Relaxed crystal structures

SrCaGa4O8 (Imm2), relaxed in r2SCAN:
{"group": "Imm2", "cell": {"a": 8.07, "b": 9.107, "c": 5.145}, "sites": [["Sr", "2a", 0, 0, 0], ["Ca", "2b", 0, 0.5, 0.4374], ["Ga", "8e", 0.2124, 0.333, 0.9683], ["O", "4c", 0.1871, 0, 0.5943], ["O", "4d", 0, 0.3252, 0.0955], ["O", "8e", 0.2104, 0.3398, 0.6103]]}

SrSc2Te4 (Pnma), relaxed in r2SCAN:
{"group": "Pnma", "cell": {"a": 13.281, "b": 4.253, "c": 15.445}, "sites": [["Sr", "4c", 0.2382, 0.25, 0.1725], ["Sc", "4c", 0.0536, 0.25, 0.3881], ["Sc", "4c", 0.0845, 0.25, 0.9056], ["Te", "4c", 0.0924, 0.25, 0.5733], ["Te", "4c", 0.2983, 0.25, 0.8421], ["Te", "4c", 0.3765, 0.25, 0.5322], ["Te", "4c", 0.4678, 0.25, 0.2858]]}
